Relaxed point defects in Na3S2Se (P321)

Each is one defect in a periodic cell, named by the atoms that it adds and removes. Nearby atoms may have rearranged, and its site needn't be the most stable one. Unless it was free, the lattice is the bulk crystal's, which may come from another functional.

Na in place of one S atom (Na37S23Se12, charge +1), loosely relaxed in r2SCAN+rVV10:
72
Lattice="0 0 10.8853 11.4954 6.6369 0 0 13.2738 0" pbc="T T T"
Na 5.189 8.986 0.007
Na 1.352 10.929 0.007
Na 4.953 13.271 0.007
S 3.901 6.7 1.02
S 0.013 13.189 1.021
S 7.577 13.3 1.021
Se 0.002 4.427 1.477
Se 7.648 4.421 1.615
S 7.609 8.834 1.577
S 0 8.906 1.578
Se 3.822 11.053 1.611
S 3.868 15.43 1.584
Na 2.812 4.612 2.379
Na 10.261 8.549 2.398
Na 9.924 13.384 2.4
Na 6.193 6.665 2.741
Na 2.658 8.661 2.708
Na 6.494 11.244 2.707
Na 2.338 13.273 2.711
Na 6.457 15.307 2.743
Na 10.333 17.853 2.734
Se 3.684 2.322 3.86
S 7.675 4.431 3.897
Se 7.816 8.919 3.855
S 3.843 11.072 3.898
Se 11.485 15.313 3.856
Na 0.07 4.434 4.109
S 3.752 6.578 4.376
S 11.482 6.726 4.376
S 7.743 13.242 4.375
Na 5.176 4.312 5.444
Na 8.808 6.634 5.444
Na 5.172 8.954 5.438
Na 1.334 10.955 5.438
Na 4.986 13.276 5.442
Na 9.003 15.602 5.442
Na 8.638 10.928 5.739
Na 1.541 2.002 5.759
Na 1.321 6.98 5.766
S 3.891 6.638 6.504
S 7.634 13.319 6.503
S 11.463 19.855 6.505
Se 11.494 11.06 6.761
Se 7.65 4.421 7.038
S 7.559 8.776 7.046
Se 3.822 11.054 7.048
S 11.47 15.616 7.049
S 3.944 15.422 7.051
Na 2.678 4.598 8.134
Na 10.303 8.658 8.137
Na 10.009 13.293 8.137
Na 6.189 6.613 8.191
Na 6.436 11.271 8.247
Na 6.505 15.323 8.191
Na 10.292 17.879 8.19
Na 2.714 8.705 8.262
Na 2.352 13.214 8.26
S 0.002 4.424 9.112
Se 3.785 2.241 9.33
Se 0.017 8.794 9.326
Se 7.705 8.884 9.325
S 3.842 11.071 9.338
S 7.675 17.701 9.324
S 3.84 6.623 9.785
S 11.481 6.637 9.786
S 7.673 13.287 9.786
Na 1.288 2.326 10.84
Na 5.222 4.322 10.846
Na 1.171 6.589 10.84
Na 9.037 10.994 10.839
Na 8.793 6.588 10.855
Na 8.974 15.636 10.853

Na in place of one S atom (Na37S23Se12, charge -1), relaxed in r2SCAN+rVV10:
72
Lattice="0 0 10.8853 11.4954 6.6369 0 0 13.2738 0" pbc="T T T"
Na 5.085 4.364 0.02
Na 1.112 6.648 0.001
Na 4.959 13.282 0.014
Na 5.081 9.062 0.061
S 3.776 6.696 1.128
S 7.606 13.219 1.113
Na 1.703 13.354 1.091
Se 11.46 11.067 1.362
S 3.586 2.145 1.482
S 7.679 8.728 1.541
Se 3.583 11.24 1.536
S 11.408 15.559 1.474
Se 7.57 4.391 1.566
Na 2.435 4.653 2.741
Na 6.134 6.646 2.731
Na 10.01 13.099 2.744
Na 6.506 15.262 2.742
Na 10.195 17.7 2.73
Na 2.736 8.817 2.808
Na 10.239 9.016 2.792
Na 6.227 11.266 2.802
S 11.438 6.681 3.626
Na 2.645 13.061 3.732
Se 3.863 2.293 3.753
Se 7.582 8.915 3.825
Se 11.482 15.377 3.75
S 7.648 4.456 3.857
S 11.449 11.103 4.09
S 3.926 10.895 4.338
S 3.815 6.595 4.439
S 7.641 13.296 4.438
Na 8.837 6.648 5.318
Na 1.343 2.441 5.371
Na 1.127 6.624 5.442
Na 5.134 4.328 5.475
Na 1.399 10.71 5.475
Na 8.967 10.928 5.484
Na 9.005 15.557 5.451
Na 5.231 8.86 5.585
Na 5.076 13.211 5.636
S 0.14 13.209 5.767
S 3.809 6.62 6.57
S 7.676 13.232 6.569
Se 11.467 11.046 6.856
S 3.766 15.411 6.941
S 11.418 15.543 6.926
S 7.779 8.687 6.996
Se 3.832 11.019 6.984
Se 7.659 17.673 7.018
Na 10.4 17.997 8.13
Na 2.486 4.679 8.177
Na 6.173 6.628 8.216
Na 2.711 8.737 8.227
Na 10.404 8.711 8.192
Na 10.001 13.145 8.166
Na 2.353 13.184 8.198
Na 6.518 15.32 8.182
Na 6.333 11.272 8.292
Se 3.877 2.305 9.222
Se 11.436 15.379 9.194
S 7.735 4.497 9.304
Se 7.603 8.912 9.268
S 11.397 11.167 9.436
S 3.792 11.109 9.576
S 0.057 13.298 9.848
S 3.817 6.659 9.884
S 7.605 13.318 9.871
Na 1.264 2.564 10.551
Na 1.304 10.745 10.656
Na 8.902 6.685 10.778
Na 8.966 15.572 10.85
Na 8.967 10.956 10.866

Na in place of one S atom (Na37S23Se12, charge -2, atomic moments summing to 2.1 μB), relaxed in r2SCAN+rVV10:
72
Lattice="0 0 10.8853 11.4954 6.6369 0 0 13.2738 0" pbc="T T T"
Na 1.267 2.37 -0.001
Na 1.104 6.498 0
Na 8.807 6.628 0.041
Na 5.202 8.954 0.006
Na 9.125 10.932 0.012
Na 8.908 15.604 0.013
Na 1.325 11.002 0.1
S 3.855 6.636 0.957
S 7.616 13.249 0.984
S 11.468 19.864 1.093
S 3.862 15.342 1.214
S 7.677 8.843 1.33
S 11.48 15.462 1.39
Se 0.034 4.408 1.738
Se 7.579 4.415 1.676
Se 3.869 10.992 1.66
Na 2.972 4.312 2.301
Na 9.9 13.446 2.496
Na 6.223 6.777 2.647
Na 10.166 8.629 2.608
Na 6.583 11.08 2.65
Na 2.502 8.673 2.697
Na 2.397 13.358 2.667
Na 6.303 15.251 2.663
Na 10.383 17.625 2.776
Na 0.965 5.781 3.916
S 3.708 11.036 3.937
S 7.761 17.596 3.948
Se 3.777 2.196 3.984
Se 7.66 8.815 4.018
Se 0.032 8.498 4.19
S 3.707 6.495 4.284
S 7.622 13.223 4.325
S 11.454 19.856 4.395
Na 5.171 4.222 5.399
Na 8.777 6.609 5.447
Na 5.18 8.95 5.449
Na 4.93 13.248 5.416
Na 1.417 2.097 5.511
Na 1.275 10.873 5.497
Na 8.773 10.939 5.506
Na 9.009 15.56 5.504
Na 1.317 7.053 6.34
S 3.928 6.596 6.407
Se 0.01 4.474 6.533
S 7.625 13.285 6.457
S 11.464 19.867 6.53
S 7.66 8.833 6.837
S 3.826 15.423 6.81
Se 7.562 4.429 7.095
Se 3.865 11.022 7.1
S 11.366 15.685 7.111
Na 2.774 4.424 8.041
Na 6.274 6.78 8.136
Na 10.174 8.688 8.083
Na 6.322 15.274 8.106
Na 6.557 11.1 8.163
Na 2.393 13.357 8.177
Na 9.992 13.424 8.161
Na 10.296 17.883 8.28
Na 2.531 8.861 8.465
S 0.031 4.479 8.856
S 3.772 11.125 9.384
S 7.705 17.691 9.375
Se 3.81 2.2 9.47
Se 7.684 8.858 9.504
S 3.782 6.635 9.708
S 7.649 13.238 9.745
Se 11.455 15.483 9.67
S 11.483 6.683 9.847
Na 5.216 4.293 10.779
Na 4.992 13.21 10.839

Se in place of one Na atom (Na35S24Se13, charge +1), loosely relaxed in r2SCAN+rVV10:
72
Lattice="0 0 10.8853 11.4954 6.6369 0 0 13.2738 0" pbc="T T T"
Na 1.156 6.645 0.045
Na 1.303 2.31 0.128
Na 5.188 4.374 0.139
Na 5.19 8.974 0.057
Na 9.069 10.848 0.068
Na 1.361 10.971 0.072
Na 9.111 15.746 0.118
S 0.003 0.001 1.053
S 3.828 6.699 1.076
S 7.946 13.351 1.168
S 7.672 8.84 1.533
Se 7.687 4.469 1.63
S 0.082 8.909 1.577
Se 11.487 11.074 1.64
Se 3.939 11.217 1.612
S 3.769 2.409 1.714
Na 6.183 6.651 2.729
Na 10.336 8.647 2.721
Na 2.694 8.733 2.697
Na 6.54 11.28 2.706
Na 2.405 13.33 2.687
Na 6.446 15.296 2.715
Na 10.337 17.892 2.737
Na 2.646 4.67 2.783
Na 10.149 13.272 2.844
Se 7.694 8.868 3.819
S 0.04 4.397 3.918
Se 0.01 8.855 3.861
S 3.833 10.976 3.885
S 7.658 17.671 3.911
Se 3.852 15.481 3.997
S 0.021 13.264 4.349
S 3.839 6.635 4.375
S 7.682 13.269 4.399
Na 1.289 2.311 5.435
Na 5.213 4.364 5.433
Na 1.169 6.64 5.43
Na 8.827 6.637 5.419
Na 5.184 8.914 5.383
Na 9.031 10.927 5.417
Na 1.306 10.955 5.383
Na 4.993 13.176 5.374
Na 9.006 15.616 5.423
S 3.85 6.626 6.496
S 11.472 6.641 6.47
S 7.67 13.266 6.527
S 7.661 8.813 6.967
Se 3.75 11.008 7.003
S 11.489 15.496 7.012
Se 7.697 4.479 7.058
Se 11.475 11.065 7.061
S 3.767 2.294 7.219
Na 6.465 11.128 7.919
Na 6.534 15.371 8.012
Na 2.586 8.519 8.119
Na 2.237 13.227 8.092
Na 10.045 13.282 8.073
Na 2.614 4.706 8.155
Na 6.171 6.643 8.184
Na 10.328 8.653 8.158
Na 10.337 17.88 8.164
Se 7.669 8.896 9.251
S 3.724 10.871 9.255
Se 11.439 15.441 9.298
S 7.621 17.629 9.342
S 0.038 4.395 9.352
Se 3.915 15.326 9.448
S 3.841 6.591 9.843
Se 5.152 13.116 9.803
S 0.009 13.265 9.814
S 7.42 13.279 10.066
Na 8.814 6.643 10.864

Se in place of one Na atom (Na35S24Se13, charge -1), loosely relaxed in r2SCAN+rVV10:
72
Lattice="0 0 10.8853 11.4954 6.6369 0 0 13.2738 0" pbc="T T T"
Na 5.183 9.059 0.001
Na 8.914 15.404 0.036
S 11.479 6.633 1.054
S 3.839 6.697 1.054
S 3.721 2.415 1.622
S 0.031 8.825 1.581
S 7.631 8.8 1.588
Se 11.44 11.049 1.559
Se 3.871 11.191 1.588
S 7.729 13.224 1.621
Se 7.681 17.624 1.566
Na 2.395 13.358 2.647
Na 2.624 4.673 2.716
Na 6.177 6.61 2.696
Na 2.655 8.713 2.683
Na 10.316 8.662 2.696
Na 6.369 15.284 2.738
Na 10.314 17.874 2.7
Na 6.433 11.18 2.866
Na 10.1 13.229 2.878
Se 3.787 2.242 3.908
S 0.037 4.416 3.851
S 7.63 4.443 3.851
Se 7.695 8.829 3.873
S 3.755 10.983 3.868
Se 11.464 15.504 3.87
S 3.823 6.652 4.377
S -0.001 13.27 4.373
S 7.616 13.264 4.358
Na 5.142 4.329 5.448
Na 1.171 6.636 5.436
Na 8.826 6.633 5.446
Na 5.159 8.95 5.438
Na 1.332 10.971 5.424
Na 4.989 13.303 5.449
Na 8.919 15.558 5.423
Na 1.331 2.306 5.454
Na 8.929 10.998 5.461
S 3.822 6.643 6.502
S 7.646 13.283 6.543
S 11.493 19.904 6.5
S 3.745 2.307 7.028
Se 7.668 4.437 7.021
S 7.638 8.826 7.025
S 0.031 8.851 7.013
Se 11.481 11.033 6.997
Se 3.806 11.061 6.972
Na 10.111 13.269 7.999
Na 6.411 15.35 8.045
Na 6.449 11.244 8.1
Na 2.678 4.569 8.203
Na 6.175 6.674 8.188
Na 2.627 8.64 8.157
Na 10.336 8.672 8.182
Na 2.405 13.237 8.223
Na 10.297 17.882 8.184
S 0.064 4.442 9.284
S 7.628 4.507 9.304
Se 7.716 8.921 9.311
S 3.753 10.917 9.255
S 7.772 13.393 9.289
Se 3.889 15.367 9.318
Se 11.433 15.495 9.303
S 3.83 6.637 9.822
S 11.487 6.64 9.818
Na 1.383 2.32 10.875
Na 5.137 4.284 10.879
Na 1.152 6.639 10.88
Na 8.804 6.641 10.881
Na 1.366 10.968 10.878
Na 8.913 11.162 10.875
Se 6.303 12.831 10.858

S in place of one Na atom (Na35S25Se12, charge +1), loosely relaxed in r2SCAN+rVV10:
72
Lattice="0 0 10.8853 11.4954 6.6369 0 0 13.2738 0" pbc="T T T"
Na 1.159 6.553 0.008
Na 9.024 10.934 0.009
Na 9.013 15.566 0.03
S 3.832 6.766 1.015
S 7.681 13.231 1.065
S 11.459 19.599 1.21
S 4.187 2.533 1.388
S 7.497 8.921 1.518
Se 0.015 4.234 1.615
S 0.053 8.767 1.602
Se 7.873 17.781 1.618
Se 3.296 11.932 1.859
S 1.707 13.594 2.087
Na 2.722 4.617 2.666
Na 6.171 6.616 2.706
Na 10.038 13.196 2.724
Na 6.599 15.337 2.71
Na 2.628 8.618 2.767
Na 6.511 11.277 2.755
Na 10.403 8.607 2.978
Na 10.323 17.819 3.066
Se 3.834 15.347 3.564
Se 7.693 8.834 3.792
S 3.805 10.986 3.787
S 0.055 4.429 3.89
S 7.65 4.444 3.889
Se 11.494 15.436 3.886
S 3.848 6.617 4.354
S 7.675 13.258 4.384
S 0.087 13.251 4.717
Na 5.139 4.239 5.348
Na 1.441 2.31 5.394
Na 9.017 10.95 5.449
Na 4.974 13.281 5.398
Na 1.163 6.585 5.453
Na 8.814 6.633 5.547
Na 5.221 8.866 5.495
Na 9 15.549 5.478
Na 1.328 10.927 5.562
S 3.839 6.62 6.473
S 7.672 13.248 6.503
S 11.352 6.563 6.835
S 3.877 15.498 6.864
Se 0.01 4.349 7.044
S 0.008 8.769 7.015
S 7.616 8.873 6.954
Se 7.663 17.678 7.025
Se 3.828 11.058 7.137
Na 2.679 4.594 8.104
Na 6.187 6.625 8.084
Na 2.635 8.601 8.132
Na 2.333 13.282 8.15
Na 6.514 15.286 8.107
Na 10.33 8.705 8.225
Na 6.515 11.271 8.165
Na 10.003 13.195 8.16
Na 10.265 17.747 8.223
Se 7.698 8.862 9.229
Se 3.842 15.455 9.164
S 0.047 4.429 9.333
Se 11.459 15.383 9.293
S 7.661 17.683 9.311
S 3.832 11.052 9.427
S 3.842 6.633 9.781
S 7.69 13.27 9.829
S 11.476 19.865 10.026
Na 5.193 8.91 10.719
Na 5.315 4.464 10.796
Na 8.626 6.696 10.812
Na 1.32 10.729 10.781
Na 5.074 13.457 10.824
Na 1.586 2.423 10.867

S in place of one Na atom (Na35S25Se12, charge -1), loosely relaxed in r2SCAN+rVV10:
72
Lattice="0 0 10.8853 11.4954 6.6369 0 0 13.2738 0" pbc="T T T"
Na 8.818 6.584 0.017
Na 1.171 6.665 0.002
Na 9.052 10.929 0.003
Na 1.412 10.963 0.043
Na 9.057 15.538 0.055
Na 5.268 8.956 0.166
S 3.835 6.733 1.073
S 0.001 13.228 1.057
S 7.8 13.163 1.067
S 3.69 2.335 1.508
Se -0.001 4.422 1.58
S 7.721 8.721 1.555
S 0.068 8.851 1.567
Se 3.906 11.281 1.666
Se 7.597 17.549 1.667
Na 6.288 15.041 2.399
Na 2.653 4.669 2.689
Na 6.205 6.616 2.734
Na 10.345 8.675 2.697
Na 10.045 13.282 2.729
Na 10.298 17.892 2.72
Na 2.731 8.87 2.825
Na 6.433 11.361 2.841
Na 2.388 13.3 2.833
Se 3.849 2.302 3.793
Se 0.01 8.888 3.848
Se 7.669 8.939 3.826
S 0.036 4.459 3.868
S 7.709 4.549 3.936
S 3.838 6.67 4.367
S 11.472 6.689 4.387
S 3.83 11.138 4.386
S 7.692 13.363 4.401
Na 1.327 2.369 5.411
Na 5.178 4.311 5.426
Na 1.157 6.638 5.414
Na 8.952 15.631 5.425
Na 8.81 6.679 5.462
Na 5.219 8.939 5.47
Na 1.275 10.984 5.476
Na 8.96 10.99 5.471
Na 4.992 13.394 5.491
S 3.839 6.63 6.492
S 11.483 6.639 6.516
S 7.64 13.263 6.531
Se 3.815 10.998 6.824
S 3.718 2.301 6.918
S 7.681 8.792 7.004
Se 11.458 11.078 7.032
S 11.45 15.459 6.995
Se 7.612 17.642 7.097
Na 2.568 8.589 8.042
Na 2.412 13.257 8.15
Na 2.675 4.603 8.161
Na 6.187 6.661 8.193
Na 10.337 8.674 8.177
Na 10.035 13.288 8.171
Na 10.295 17.891 8.167
Na 6.369 11.344 8.292
Na 6.56 15.242 8.321
Se 3.913 15.516 9.194
S 0.097 4.424 9.314
Se 7.688 8.915 9.286
Se 11.491 15.531 9.282
S 7.683 4.488 9.385
S 3.871 10.585 9.37
S 11.483 6.631 9.814
S 3.842 6.674 9.831
S 7.84 13.253 9.838
S 3.955 12.28 10.521
Na 1.388 2.257 10.829
Na 5.123 4.344 10.873

S in place of one Se atom (Na36S25Se11, charge -2), loosely relaxed in r2SCAN+rVV10:
72
Lattice="0 0 10.8853 11.4954 6.6369 0 0 13.2738 0" pbc="T T T"
Na 1.282 2.418 0.018
Na 1.096 6.538 0.015
Na 9.117 10.954 0.021
S 0.001 0.021 1.066
S 3.817 6.626 1.065
S 7.684 13.264 1.067
S 0.002 4.426 1.433
S 0.01 8.852 1.531
S 7.654 8.855 1.535
Se 3.831 11.061 1.524
S 3.829 15.47 1.531
Se 7.662 4.424 1.572
Na 2.441 4.564 2.697
Na 6.177 6.626 2.72
Na 2.675 8.712 2.715
Na 10.399 8.878 2.697
Na 6.444 11.231 2.718
Na 10.153 13.105 2.696
Na 2.381 13.238 2.717
Na 6.501 15.311 2.718
Na 10.312 17.885 2.718
Se 3.837 2.226 3.826
Se 7.673 8.843 3.829
Se 11.485 15.484 3.825
S 7.665 4.427 3.9
S 3.832 11.06 3.958
S 11.494 11.06 4.053
S 3.825 6.638 4.37
S 0.006 13.274 4.37
S 7.661 13.27 4.371
Na 1.334 2.342 5.415
Na 5.15 4.322 5.434
Na 1.136 6.62 5.414
Na 8.832 6.655 5.435
Na 5.164 8.967 5.43
Na 1.353 10.955 5.429
Na 9.027 10.953 5.417
Na 4.979 13.262 5.431
Na 9.01 15.575 5.433
S 3.833 6.644 6.501
S 0.008 13.272 6.501
S 7.661 13.27 6.502
Se 0.001 4.425 6.82
Se 7.662 4.425 7.012
S 7.646 8.845 6.983
S 0.005 8.866 6.98
Se 3.832 11.061 6.97
S 3.844 15.469 6.98
Na 2.506 4.593 8.164
Na 6.181 6.628 8.163
Na 2.672 8.709 8.168
Na 10.388 8.805 8.166
Na 6.447 11.231 8.168
Na 10.096 13.148 8.164
Na 2.379 13.241 8.168
Na 6.497 15.313 8.162
Na 10.313 17.88 8.162
Se 3.827 2.226 9.276
S 7.665 4.426 9.341
Se 7.676 8.85 9.279
Se 11.49 15.476 9.274
S 3.832 11.06 9.401
S 11.492 11.059 9.457
S 3.821 6.638 9.82
S 0.008 13.276 9.82
S 7.662 13.266 9.821
Na 5.155 4.32 10.883
Na 8.828 6.651 10.883
Na 5.163 8.965 10.869
Na 1.35 10.956 10.868
Na 4.981 13.263 10.869
Na 9.008 15.58 10.882

S in place of one Se atom (Na36S25Se11, charge -3, atomic moments summing to 0.7 μB), relaxed in r2SCAN+rVV10:
72
Lattice="0 0 10.8853 11.4954 6.6369 0 0 13.2738 0" pbc="T T T"
Na 1.291 2.398 0.018
Na 1.11 6.556 0.018
Na 9.095 10.957 0.019
S 3.814 6.62 1.077
S 11.494 6.667 1.079
S 7.695 13.266 1.078
S 0.002 4.425 1.404
Se 7.665 4.426 1.395
Se 3.833 11.062 1.382
S 0.021 8.846 1.519
S 7.659 8.87 1.522
S 3.823 15.472 1.52
Na 2.433 4.598 2.713
Na 6.242 6.523 2.734
Na 2.721 8.796 2.723
Na 10.431 8.867 2.713
Na 6.349 11.231 2.723
Na 10.13 13.08 2.711
Na 2.426 13.156 2.723
Na 6.557 15.417 2.732
Na 10.193 17.878 2.734
Se 3.822 2.238 3.798
Se 7.69 8.842 3.801
Se 11.477 15.465 3.798
S 7.662 4.423 4.062
S 3.83 11.06 4.054
S 11.494 11.06 4.124
S 3.824 6.641 4.382
S 0.004 13.27 4.383
S 7.655 13.264 4.382
Na 1.346 2.31 5.437
Na 5.172 4.323 5.421
Na 1.159 6.647 5.437
Na 8.821 6.635 5.422
Na 5.166 8.965 5.418
Na 1.349 10.955 5.418
Na 8.992 10.955 5.437
Na 4.981 13.265 5.418
Na 8.999 15.591 5.42
S 0.002 0.005 6.517
S 3.835 6.635 6.515
S 7.671 13.276 6.515
Se 0.002 4.425 6.825
Se 7.665 4.425 6.835
Se 3.833 11.062 6.83
S 0.012 8.863 6.968
S 7.648 8.854 6.971
S 3.841 15.47 6.969
Na 2.525 4.612 8.168
Na 6.252 6.525 8.179
Na 2.721 8.795 8.18
Na 10.396 8.78 8.168
Na 6.351 11.232 8.182
Na 2.424 13.157 8.181
Na 10.069 13.153 8.167
Na 6.551 15.425 8.179
Na 10.189 17.87 8.179
Se 3.816 2.231 9.249
Se 11.486 15.463 9.248
Se 7.686 8.851 9.252
S 7.662 4.424 9.508
S 3.83 11.06 9.5
S 11.493 11.06 9.451
S 3.819 6.642 9.831
S 0.006 13.273 9.832
S 7.656 13.261 9.831
Na 5.169 4.322 10.875
Na 8.822 6.637 10.877
Na 5.164 8.96 10.862
Na 1.346 10.958 10.862
Na 4.984 13.267 10.862
Na 9.001 15.591 10.874

One interstitial Na atom (Na73S48Se24, charge +1), relaxed in r2SCAN+rVV10:
145
Lattice="15.3272 0 0 7.6636 13.2738 0 0 0 16.3279" pbc="T T T"
Na 6.359 2.273 -0.001
Na 16.671 2.333 0.001
Na 12.869 4.323 0.014
Na 8.806 6.636 0
Na 16.431 6.684 0.005
Na 12.823 8.915 0.001
Na 20.488 9.017 -0.001
Na 8.988 10.926 0.001
Na 16.682 10.947 0.001
Na 20.353 13.266 0.003
Na 9.286 2.342 0.051
S 0.047 0.007 1.067
S 7.642 0.079 1.065
S 11.485 6.604 1.07
S 19.091 6.769 1.072
S 3.962 2.239 1.513
S 11.59 2.211 1.589
Se 7.655 4.4 1.601
Se 15.368 4.433 1.613
S 7.646 8.823 1.555
S 15.307 8.888 1.561
Se 11.457 10.986 1.627
Se 19.16 11.099 1.612
Na 13.847 6.64 2.734
Na 6.156 6.661 2.737
Na 10.306 8.626 2.743
Na 6.508 11.239 2.725
Na 14.127 11.241 2.748
Na 10.031 0.013 2.774
Na 14.194 2.039 2.751
Na 10.339 4.606 2.761
Na 17.986 4.664 2.762
Na 17.965 8.728 2.759
Na 10.019 13.25 2.755
Na 6.541 2.034 3.026
Se 3.833 2.23 3.801
Se 7.666 8.843 3.842
Se 15.314 8.853 3.849
Se 11.509 2.219 3.871
S 7.644 4.422 3.89
S 15.331 4.434 3.9
S 11.495 11.062 3.906
S 19.171 11.077 3.898
S 11.492 6.624 4.392
S 19.159 6.658 4.389
S 15.351 13.23 4.409
S 7.68 13.269 4.386
Na 1.344 2.322 5.455
Na 9.045 2.29 5.51
Na 5.154 4.346 5.477
Na 12.852 4.318 5.468
Na 8.816 6.642 5.47
Na 16.478 6.644 5.459
Na 12.83 8.929 5.454
Na 5.179 8.965 5.451
Na 9 10.936 5.454
Na 16.677 10.934 5.472
Na 12.649 13.253 5.48
Na 20.344 13.264 5.457
S 3.837 6.637 6.517
S 11.495 6.621 6.518
S 7.684 13.269 6.514
S 15.341 13.26 6.532
S 3.871 2.2 6.977
S 11.521 2.194 7.006
S 7.661 8.835 6.997
S 15.331 8.839 6.997
Se 11.497 11.035 7.042
Se 19.165 11.055 7.048
Se 7.678 4.404 7.062
Se 15.346 4.417 7.052
Na 6.498 2.01 8.166
Na 14.176 2.028 8.166
Na 2.663 4.596 8.167
Na 10.335 4.587 8.164
Na 6.186 6.625 8.169
Na 13.845 6.624 8.166
Na 10.312 8.65 8.166
Na 17.985 8.674 8.164
Na 6.497 11.228 8.163
Na 14.162 11.214 8.154
Na 10.02 13.251 8.166
Na 17.693 13.253 8.172
Se 3.835 2.201 9.265
Se 11.51 2.2 9.29
S 7.646 4.394 9.349
S 15.332 4.421 9.338
Se 7.661 8.83 9.283
Se 15.328 8.84 9.281
S 11.499 11.034 9.325
S 19.166 11.057 9.332
S 11.485 6.614 9.819
S 19.155 6.641 9.82
S 7.679 13.262 9.815
S 15.332 13.259 9.794
Na 12.654 13.224 10.82
Na 9.018 2.306 10.85
Na 16.66 2.322 10.864
Na 12.851 4.31 10.875
Na 5.16 4.35 10.854
Na 8.809 6.623 10.879
Na 16.469 6.629 10.881
Na 12.826 8.921 10.873
Na 20.496 8.965 10.876
Na 8.997 10.936 10.874
Na 16.691 10.929 10.857
Na 20.342 13.263 10.879
S 0.015 -0.001 11.942
S 11.49 6.615 11.947
S 19.151 6.641 11.948
S 15.361 13.224 11.917
S 3.856 2.213 12.435
S 11.498 2.213 12.427
S 7.658 8.834 12.433
S 15.312 8.839 12.432
Se 7.661 4.417 12.527
Se 15.332 4.415 12.492
Se 11.485 11.047 12.461
Se 19.175 11.07 12.483
Na 6.471 1.985 13.303
Na 10.031 0.022 13.578
Na 14.194 2.025 13.597
Na 10.337 4.589 13.585
Na 17.976 4.639 13.587
Na 13.834 6.619 13.604
Na 6.14 6.654 13.571
Na 10.299 8.635 13.58
Na 17.947 8.716 13.569
Na 6.514 11.233 13.59
Na 14.135 11.23 13.557
Na 10.007 13.262 13.571
Se 3.855 2.225 14.725
Se 11.57 2.219 14.706
Se 7.643 8.82 14.721
Se 15.294 8.872 14.719
S 11.451 10.986 14.743
S 7.544 4.356 14.815
S 15.349 4.433 14.779
S 19.145 11.102 14.769
S 7.612 0.071 15.255
S 11.466 6.598 15.269
S 19.075 6.768 15.263
S 7.699 13.269 15.266
Na 4.97 4.625 16.326
Na 12.495 13.041 16.277

S in place of one Se atom (Na72S49Se23, charge -1, atomic moments summing to 0.6 μB), relaxed in r2SCAN+rVV10:
144
Lattice="15.3272 0 0 7.6636 13.2738 0 0 0 16.3279" pbc="T T T"
Na 12.658 0.024 0.004
Na 16.601 2.428 0.034
Na 5.144 4.315 0.005
Na 12.961 4.32 0.035
Na 16.419 6.527 0.035
Na 12.85 8.936 0.004
S 7.662 0 1.056
S 15.318 0.025 1.064
S 11.52 6.632 1.064
S 19.141 6.618 1.065
S 3.828 2.208 1.541
S 11.493 2.217 1.541
S 15.327 4.425 1.547
S 7.663 8.849 1.54
S 15.332 8.849 1.541
Se 7.67 4.425 1.591
Se 11.491 11.067 1.59
Se 19.155 11.056 1.591
Na 2.336 0.02 2.712
Na 10.016 0.006 2.713
Na 6.482 2.036 2.714
Na 14.218 2.173 2.715
Na 10.343 4.603 2.712
Na 17.832 4.591 2.716
Na 13.931 6.511 2.715
Na 6.168 6.62 2.719
Na 10.342 8.67 2.719
Na 17.973 8.653 2.712
Na 14.153 11.234 2.714
Na 21.806 11.26 2.72
Se 3.833 2.226 3.827
Se 11.505 2.205 3.827
Se 7.663 8.849 3.826
Se 15.314 8.845 3.827
S 7.669 4.42 3.879
S 11.497 11.071 3.878
S 19.15 11.061 3.879
S 15.327 4.425 4.005
S 7.663 0 4.371
S 15.323 0.001 4.372
S 3.833 6.634 4.372
S 11.498 6.641 4.372
Na 4.977 0.011 5.438
Na 12.66 0.023 5.443
Na 9.016 2.321 5.438
Na 16.654 2.335 5.418
Na 5.145 4.316 5.443
Na 12.853 4.321 5.419
Na 8.843 6.641 5.436
Na 16.473 6.619 5.418
Na 5.16 8.933 5.434
Na 12.849 8.935 5.442
Na 16.659 10.942 5.438
Na 8.986 10.974 5.434
S 7.663 0.001 6.499
S 15.319 0 6.503
S 3.835 6.631 6.503
S 11.499 6.645 6.503
Se 15.327 4.425 6.837
S 3.85 2.2 6.989
S 11.474 2.202 6.989
Se 7.674 4.428 7.037
S 7.662 8.849 6.985
S 15.328 8.871 6.989
Se 11.486 11.069 7.037
Se 19.156 11.05 7.037
Na 2.333 0.023 8.159
Na 6.497 2.042 8.161
Na 14.199 2.138 8.161
Na 10.347 4.605 8.159
Na 17.871 4.592 8.161
Na 13.91 6.545 8.161
Na 6.177 6.623 8.162
Na 17.972 8.648 8.16
Na 10.333 8.676 8.162
Na 14.141 11.244 8.161
Na 21.805 11.249 8.161
Na 17.678 13.263 8.161
Se 3.84 2.219 9.274
Se 11.495 2.202 9.274
S 7.671 4.423 9.326
Se 7.663 8.849 9.271
Se 15.316 8.855 9.274
S 11.492 11.071 9.325
S 19.152 11.055 9.326
S 15.327 4.425 9.423
S 7.663 0.001 9.82
S 3.839 6.636 9.819
S 11.491 6.646 9.819
S 22.984 13.268 9.819
Na 4.977 0.013 10.882
Na 12.654 0.019 10.884
Na 9.017 2.321 10.882
Na 16.645 2.35 10.858
Na 5.149 4.314 10.884
Na 12.87 4.322 10.858
Na 8.821 6.648 10.883
Na 16.462 6.603 10.858
Na 5.176 8.944 10.882
Na 12.847 8.943 10.884
Na 16.658 10.941 10.882
Na 8.987 10.957 10.882
S 7.663 0 11.948
S 3.837 6.636 11.948
S 11.491 6.645 11.949
S 22.985 13.268 11.948
S 3.841 2.207 12.438
S 11.484 2.206 12.438
Se 15.326 4.425 12.406
S 7.662 8.848 12.436
S 15.326 8.861 12.438
Se 7.672 4.422 12.482
Se 11.491 11.072 12.482
Se 19.151 11.054 12.482
Na 2.333 0.024 13.606
Na 10.017 0.008 13.605
Na 6.479 2.036 13.605
Na 14.186 2.092 13.607
Na 10.347 4.604 13.606
Na 17.918 4.603 13.607
Na 6.173 6.62 13.609
Na 13.877 6.579 13.607
Na 17.972 8.647 13.606
Na 10.333 8.677 13.609
Na 14.154 11.232 13.605
Na 21.805 11.249 13.609
Se 3.823 2.22 14.726
Se 11.505 2.217 14.726
Se 7.661 8.847 14.722
Se 15.324 8.839 14.725
S 7.666 4.42 14.769
S 15.327 4.425 14.804
S 11.497 11.068 14.769
S 19.152 11.062 14.769
S 7.662 0 15.256
S 15.325 0.006 15.263
S 11.501 6.635 15.263
S 19.152 6.634 15.264
Na 4.974 0.012 16.324
Na 9.017 2.323 16.324
Na 8.847 6.635 16.325
Na 20.481 8.932 16.325
Na 16.661 10.94 16.324
Na 8.987 10.98 16.325
